Relaxed structures from a DFT study of the etch step (*Si)SiBr3 + H2O(g) → *SiH + SiBr3(OH)(g) (H2O breaking the last Si-Si back bond) on Si(111), with one H on each top Si atom

They can include metastable forms, forms that only their symmetry keeps from distorting, and reference structures, such as a clean host or a free molecule. Many lattices were held, and may come from another functional. Learned potentials proposed many of the starting structures, and made any amorphous part.

A slab (3 Br, 19 H, 1 O and 55 Si atoms), relaxed in r2SCAN+rVV10 with the first 27 atoms held:
78
Lattice="11.531 0 0 -5.7655 9.9861 0 0 0 27.5" pbc="T T F"
H 1.922 1.11 6
H 5.765 1.11 6
H 9.609 1.11 6
H 0 4.438 6
H 3.844 4.438 6
H 7.687 4.438 6
H -1.922 7.767 6
H 1.922 7.767 6
H 5.766 7.767 6
Si 1.922 1.11 7.496
Si 5.765 1.11 7.496
Si 9.609 1.11 7.496
Si 0 4.438 7.496
Si 3.844 4.438 7.496
Si 7.687 4.438 7.496
Si -1.922 7.767 7.496
Si 1.922 7.767 7.496
Si 5.766 7.767 7.496
Si 0 0 8.28
Si 3.844 0 8.28
Si 7.687 0 8.28
Si -1.922 3.329 8.28
Si 1.922 3.329 8.28
Si 5.766 3.329 8.28
Si -3.844 6.657 8.28
Si 0 6.657 8.28
Si 3.844 6.657 8.28
Si 3.844 0.007 10.626
Si 7.69 0 10.626
Si 11.528 0 10.625
Si -1.922 3.329 10.618
Si 1.928 3.327 10.637
Si 5.761 3.328 10.637
Si 0.01 6.654 10.623
Si 3.844 6.656 10.636
Si 7.679 6.654 10.623
Si -0.002 2.221 11.404
Si 7.692 2.222 11.406
Si 1.928 5.543 11.439
Si 5.761 5.544 11.437
Si -1.921 5.552 11.377
Si -3.84 8.874 11.39
Si -0.002 8.874 11.39
Si 3.844 8.875 11.421
Si 3.845 2.219 11.453
Si -0.005 2.223 13.748
Si 7.695 2.221 13.75
Si -1.923 5.564 13.706
Si -3.832 8.867 13.725
Si -0.011 8.869 13.726
Si 3.846 2.197 13.832
Si 1.909 5.554 13.808
Si 5.777 5.551 13.806
Si 3.845 8.875 13.775
Si 1.892 1.082 14.513
Si 5.8 1.082 14.518
Si 9.612 1.112 14.52
Si -0.035 4.442 14.511
Si 7.722 4.44 14.512
Si -1.92 7.762 14.514
Si 1.903 7.789 14.524
Si 5.786 7.786 14.523
Si 3.842 4.436 14.569
H 1.78 1.013 15.994
H 5.912 1.012 15.997
H 9.614 1.126 16.015
H -0.126 4.468 15.998
H 7.808 4.465 16
H -1.921 7.723 16.003
H 1.832 7.844 16.012
H 5.858 7.841 16.01
Si 3.843 4.434 16.927
O 3.844 0.109 17.463
H 3.091 0.689 17.623
H 4.597 0.63 17.765
Br 2.063 3.408 17.794
Br 5.616 3.396 17.791
Br 3.847 6.475 17.789

A slab (3 Br, 19 H, 1 O and 55 Si atoms), relaxed in r2SCAN+rVV10 with the first 27 atoms held:
78
Lattice="11.531 0 0 -5.7655 9.9861 0 0 0 27.5" pbc="T T F"
H 1.922 1.11 6
H 5.765 1.11 6
H 9.609 1.11 6
H 0 4.438 6
H 3.844 4.438 6
H 7.687 4.438 6
H -1.922 7.767 6
H 1.922 7.767 6
H 5.766 7.767 6
Si 1.922 1.11 7.496
Si 5.765 1.11 7.496
Si 9.609 1.11 7.496
Si 0 4.438 7.496
Si 3.844 4.438 7.496
Si 7.687 4.438 7.496
Si -1.922 7.767 7.496
Si 1.922 7.767 7.496
Si 5.766 7.767 7.496
Si 0 0 8.28
Si 3.844 0 8.28
Si 7.687 0 8.28
Si -1.922 3.329 8.28
Si 1.922 3.329 8.28
Si 5.766 3.329 8.28
Si -3.844 6.657 8.28
Si 0 6.657 8.28
Si 3.844 6.657 8.28
Si 0 -0.001 10.627
Si 3.843 0.001 10.629
Si 7.689 -0.001 10.628
Si -1.92 3.329 10.627
Si 1.923 3.328 10.629
Si 5.765 3.328 10.63
Si -3.842 6.657 10.626
Si 0.001 6.659 10.626
Si 3.845 6.656 10.628
Si 0.001 2.218 11.412
Si 3.845 2.218 11.424
Si 7.689 2.219 11.41
Si -1.919 5.549 11.408
Si 1.921 5.548 11.409
Si 5.769 5.548 11.412
Si -3.843 8.875 11.413
Si 0.001 8.878 11.413
Si 3.845 8.875 11.414
Si 0.002 2.219 13.761
Si 3.836 2.221 13.78
Si 7.698 2.223 13.759
Si -1.915 5.549 13.755
Si 1.92 5.549 13.756
Si 5.772 5.548 13.761
Si -3.845 8.876 13.762
Si 0.002 8.871 13.765
Si 3.846 8.874 13.765
Si 1.915 1.103 14.534
Si 5.773 1.111 14.506
Si 9.614 1.107 14.524
Si 0.003 4.437 14.524
Si 3.845 4.449 14.514
Si 7.698 4.441 14.518
Si -1.923 7.766 14.523
Si 1.925 7.764 14.527
Si 5.768 7.764 14.528
H 1.897 1.091 16.027
H 5.809 1.095 16.01
H 9.614 1.11 16.019
H -0.003 4.44 16.019
H 7.722 4.437 16.011
H 3.835 4.488 16.002
H -1.921 7.762 16.019
H 1.924 7.759 16.022
H 5.766 7.76 16.024
H 4.609 1.837 17.318
O 3.823 2.223 17.724
Br 5.815 4.56 18.481
Br 2.213 4.648 18.707
Si 3.993 3.376 18.845
Br 4.118 2.52 20.861

A slab (3 Br, 19 H, 1 O and 55 Si atoms), relaxed in r2SCAN+rVV10 with the first 27 atoms held:
78
Lattice="11.531 0 0 -5.7655 9.9861 0 0 0 27.5" pbc="T T F"
H 1.922 1.11 6
H 5.765 1.11 6
H 9.609 1.11 6
H 0 4.438 6
H 3.844 4.438 6
H 7.687 4.438 6
H -1.922 7.767 6
H 1.922 7.767 6
H 5.766 7.767 6
Si 1.922 1.11 7.496
Si 5.765 1.11 7.496
Si 9.609 1.11 7.496
Si 0 4.438 7.496
Si 3.844 4.438 7.496
Si 7.687 4.438 7.496
Si -1.922 7.767 7.496
Si 1.922 7.767 7.496
Si 5.766 7.767 7.496
Si 0 0 8.28
Si 3.844 0 8.28
Si 7.687 0 8.28
Si -1.922 3.329 8.28
Si 1.922 3.329 8.28
Si 5.766 3.329 8.28
Si -3.844 6.657 8.28
Si 0 6.657 8.28
Si 3.844 6.657 8.28
Si -0.002 0.002 10.625
Si 3.843 0.008 10.624
Si 7.687 0.001 10.621
Si 1.924 3.328 10.635
Si 5.764 3.333 10.636
Si 9.609 3.325 10.626
Si 0.008 6.65 10.623
Si 3.846 6.655 10.636
Si 7.681 6.654 10.625
Si 0 2.22 11.419
Si 3.845 2.226 11.437
Si 7.687 2.216 11.41
Si -1.922 5.549 11.388
Si 1.93 5.543 11.438
Si 5.763 5.546 11.448
Si -3.841 8.876 11.39
Si -0.002 8.872 11.38
Si 3.841 8.879 11.408
Si -1.922 5.559 13.723
Si -3.832 8.871 13.726
Si -0.013 8.868 13.713
Si 0.002 2.217 13.772
Si 3.847 2.208 13.806
Si 7.688 2.214 13.756
Si 1.912 5.553 13.805
Si 5.784 5.559 13.822
Si 3.838 8.877 13.755
Si 1.915 1.083 14.525
Si 5.78 1.078 14.515
Si 9.608 1.106 14.522
Si -0.028 4.441 14.521
Si 7.723 4.43 14.519
Si -1.92 7.766 14.514
Si 1.901 7.79 14.514
Si 5.776 7.803 14.516
Si 3.848 4.44 14.568
H 1.901 0.995 16.012
H 5.8 0.992 16.002
H 9.603 1.103 16.018
H 7.824 4.399 16.002
H -0.111 4.477 16.009
H -1.898 7.778 16.005
H 1.836 7.845 16.002
H 5.796 7.915 15.997
Si 3.842 4.429 16.93
O 7.537 6.612 17.61
H 6.603 6.815 17.737
Br 2.073 3.417 17.799
Br 5.619 3.404 17.796
Br 3.855 6.484 17.8
H 7.605 5.698 17.906

A slab (3 Br, 19 H, 1 O and 55 Si atoms), relaxed in r2SCAN+rVV10 with the first 27 atoms held:
78
Lattice="11.531 0 0 -5.7655 9.9861 0 0 0 27.5" pbc="T T F"
H 1.922 1.11 6
H 5.765 1.11 6
H 9.609 1.11 6
H 0 4.438 6
H 3.844 4.438 6
H 7.687 4.438 6
H -1.922 7.767 6
H 1.922 7.767 6
H 5.766 7.767 6
Si 1.922 1.11 7.496
Si 5.765 1.11 7.496
Si 9.609 1.11 7.496
Si 0 4.438 7.496
Si 3.844 4.438 7.496
Si 7.687 4.438 7.496
Si -1.922 7.767 7.496
Si 1.922 7.767 7.496
Si 5.766 7.767 7.496
Si 0 0 8.28
Si 3.844 0 8.28
Si 7.687 0 8.28
Si -1.922 3.329 8.28
Si 1.922 3.329 8.28
Si 5.766 3.329 8.28
Si -3.844 6.657 8.28
Si 0 6.657 8.28
Si 3.844 6.657 8.28
Si 3.843 0.007 10.625
Si 7.69 0 10.627
Si 11.529 0 10.625
Si 1.927 3.327 10.637
Si 5.762 3.327 10.637
Si 9.609 3.327 10.62
Si 0.011 6.652 10.622
Si 3.845 6.655 10.636
Si 7.681 6.654 10.623
Si -0.002 2.221 11.407
Si 7.69 2.22 11.411
Si 1.93 5.542 11.438
Si 5.763 5.544 11.436
Si -1.919 5.551 11.377
Si -3.84 8.874 11.392
Si -0.002 8.873 11.387
Si 3.845 8.875 11.42
Si 3.844 2.219 11.45
Si -1.919 5.562 13.708
Si -3.833 8.87 13.728
Si -0.01 8.87 13.722
Si -0.003 2.22 13.751
Si 3.841 2.196 13.825
Si 7.692 2.219 13.758
Si 1.912 5.553 13.807
Si 5.779 5.552 13.803
Si 3.847 8.875 13.774
Si 1.893 1.083 14.522
Si 5.79 1.081 14.521
Si 9.612 1.111 14.522
Si -0.031 4.44 14.512
Si 7.724 4.442 14.512
Si -1.92 7.763 14.507
Si 1.905 7.789 14.521
Si 5.787 7.785 14.525
Si 3.846 4.435 14.565
H 1.797 1.01 16.001
H 5.865 1.001 16.003
H 9.616 1.12 16.018
H -0.114 4.464 16.001
H 7.814 4.475 15.999
H -1.914 7.724 15.997
H 1.831 7.845 16.009
H 5.855 7.838 16.012
Si 3.856 4.441 16.923
O 3.7 0.089 17.47
H 3.49 0.994 17.729
Br 2.097 3.38 17.794
Br 5.636 3.41 17.773
Br 3.839 6.475 17.803
H -1.214 9.902 17.887

A slab (3 Br, 19 H, 1 O and 55 Si atoms), relaxed in r2SCAN+rVV10 with the first 27 atoms held:
78
Lattice="11.531 0 0 -5.7655 9.9861 0 0 0 27.5" pbc="T T F"
H 1.922 1.11 6
H 5.765 1.11 6
H 9.609 1.11 6
H 0 4.438 6
H 3.844 4.438 6
H 7.687 4.438 6
H -1.922 7.767 6
H 1.922 7.767 6
H 5.766 7.767 6
Si 1.922 1.11 7.496
Si 5.765 1.11 7.496
Si 9.609 1.11 7.496
Si 0 4.438 7.496
Si 3.844 4.438 7.496
Si 7.687 4.438 7.496
Si -1.922 7.767 7.496
Si 1.922 7.767 7.496
Si 5.766 7.767 7.496
Si 0 0 8.28
Si 3.844 0 8.28
Si 7.687 0 8.28
Si -1.922 3.329 8.28
Si 1.922 3.329 8.28
Si 5.766 3.329 8.28
Si -3.844 6.657 8.28
Si 0 6.657 8.28
Si 3.844 6.657 8.28
Si -0.001 0.002 10.626
Si 3.843 0.008 10.623
Si 7.689 0.002 10.619
Si -1.921 3.327 10.627
Si 1.923 3.329 10.636
Si 5.764 3.333 10.637
Si 0.008 6.651 10.623
Si 3.846 6.654 10.637
Si 7.68 6.655 10.625
Si 0.001 2.219 11.42
Si 3.845 2.225 11.436
Si 7.687 2.217 11.409
Si 1.929 5.544 11.438
Si 5.764 5.547 11.45
Si -1.922 5.552 11.387
Si -3.84 8.875 11.391
Si -0.001 8.874 11.376
Si 3.841 8.878 11.406
Si -1.923 5.56 13.722
Si -3.832 8.871 13.727
Si -0.012 8.867 13.705
Si 0.002 2.217 13.774
Si 3.847 2.205 13.804
Si 7.689 2.215 13.756
Si 1.91 5.555 13.807
Si 5.784 5.561 13.826
Si 3.84 8.879 13.751
Si 1.916 1.082 14.525
Si 5.781 1.076 14.511
Si 9.608 1.106 14.521
Si -0.03 4.443 14.519
Si 7.723 4.429 14.522
Si -1.917 7.768 14.508
Si 1.903 7.793 14.512
Si 5.775 7.806 14.52
Si 3.846 4.439 14.564
H 1.905 0.996 16.012
H 5.8 0.981 15.998
H 9.6 1.1 16.017
H 7.825 4.398 16.004
H -0.117 4.479 16.007
H -1.879 7.785 15.998
H 1.837 7.854 16
H 5.789 7.929 15.999
Si 3.847 4.427 16.922
O 7.542 6.724 17.458
H 6.63 6.529 17.707
Br 2.064 3.437 17.79
Br 5.619 3.392 17.782
Br 3.889 6.485 17.789
H -3.472 6.042 17.899

A slab (3 Br, 19 H, 1 O and 55 Si atoms), relaxed in r2SCAN+rVV10 with the first 27 atoms held:
78
Lattice="11.531 0 0 -5.7655 9.9861 0 0 0 27.5" pbc="T T F"
H 1.922 1.11 6
H 5.765 1.11 6
H 9.609 1.11 6
H 0 4.438 6
H 3.844 4.438 6
H 7.687 4.438 6
H -1.922 7.767 6
H 1.922 7.767 6
H 5.766 7.767 6
Si 1.922 1.11 7.496
Si 5.765 1.11 7.496
Si 9.609 1.11 7.496
Si 0 4.438 7.496
Si 3.844 4.438 7.496
Si 7.687 4.438 7.496
Si -1.922 7.767 7.496
Si 1.922 7.767 7.496
Si 5.766 7.767 7.496
Si 0 0 8.28
Si 3.844 0 8.28
Si 7.687 0 8.28
Si -1.922 3.329 8.28
Si 1.922 3.329 8.28
Si 5.766 3.329 8.28
Si -3.844 6.657 8.28
Si 0 6.657 8.28
Si 3.844 6.657 8.28
Si 3.844 0.007 10.624
Si 7.69 0.001 10.626
Si 11.528 0.001 10.625
Si -1.922 3.328 10.622
Si 1.926 3.328 10.636
Si 5.763 3.328 10.637
Si 0.01 6.653 10.622
Si 3.844 6.656 10.636
Si 7.68 6.654 10.622
Si -0.001 2.221 11.411
Si 3.845 2.221 11.444
Si 7.69 2.22 11.413
Si 1.929 5.544 11.438
Si 5.762 5.545 11.437
Si -1.92 5.552 11.379
Si -3.841 8.875 11.386
Si -0.002 8.874 11.386
Si 3.845 8.876 11.421
Si -1.921 5.565 13.711
Si -3.833 8.869 13.719
Si -0.011 8.871 13.72
Si -0.003 2.221 13.759
Si 3.844 2.199 13.817
Si 7.692 2.221 13.762
Si 1.91 5.554 13.807
Si 5.778 5.554 13.805
Si 3.845 8.876 13.775
Si 1.9 1.08 14.515
Si 5.789 1.081 14.52
Si 9.611 1.111 14.524
Si -0.032 4.443 14.515
Si 7.723 4.444 14.514
Si -1.921 7.768 14.508
Si 1.901 7.79 14.521
Si 5.787 7.789 14.523
Si 3.845 4.434 14.563
H 1.829 0.996 15.998
H 5.846 1 16.003
H 9.613 1.118 16.02
H -0.118 4.471 16.003
H 7.813 4.476 16.001
H -1.923 7.751 15.999
H 1.826 7.848 16.008
H 5.862 7.845 16.01
Si 3.853 4.442 16.921
O 3.786 0.184 17.72
H 3.197 0.945 17.793
Br 2.077 3.404 17.789
Br 5.633 3.423 17.786
Br 3.838 6.485 17.779
H 4.625 0.52 18.053

A free molecule (3 Br, 1 H, 1 O and 1 Si atoms), relaxed in r2SCAN+rVV10:
6
pbc="F F F"
Si -0.041 0.192 0.205
Br 1.854 1.26 -0.123
Br -1.641 1.608 0.653
Br 0.237 -1.201 1.884
O -0.502 -0.596 -1.132
H 0.093 -1.263 -1.487
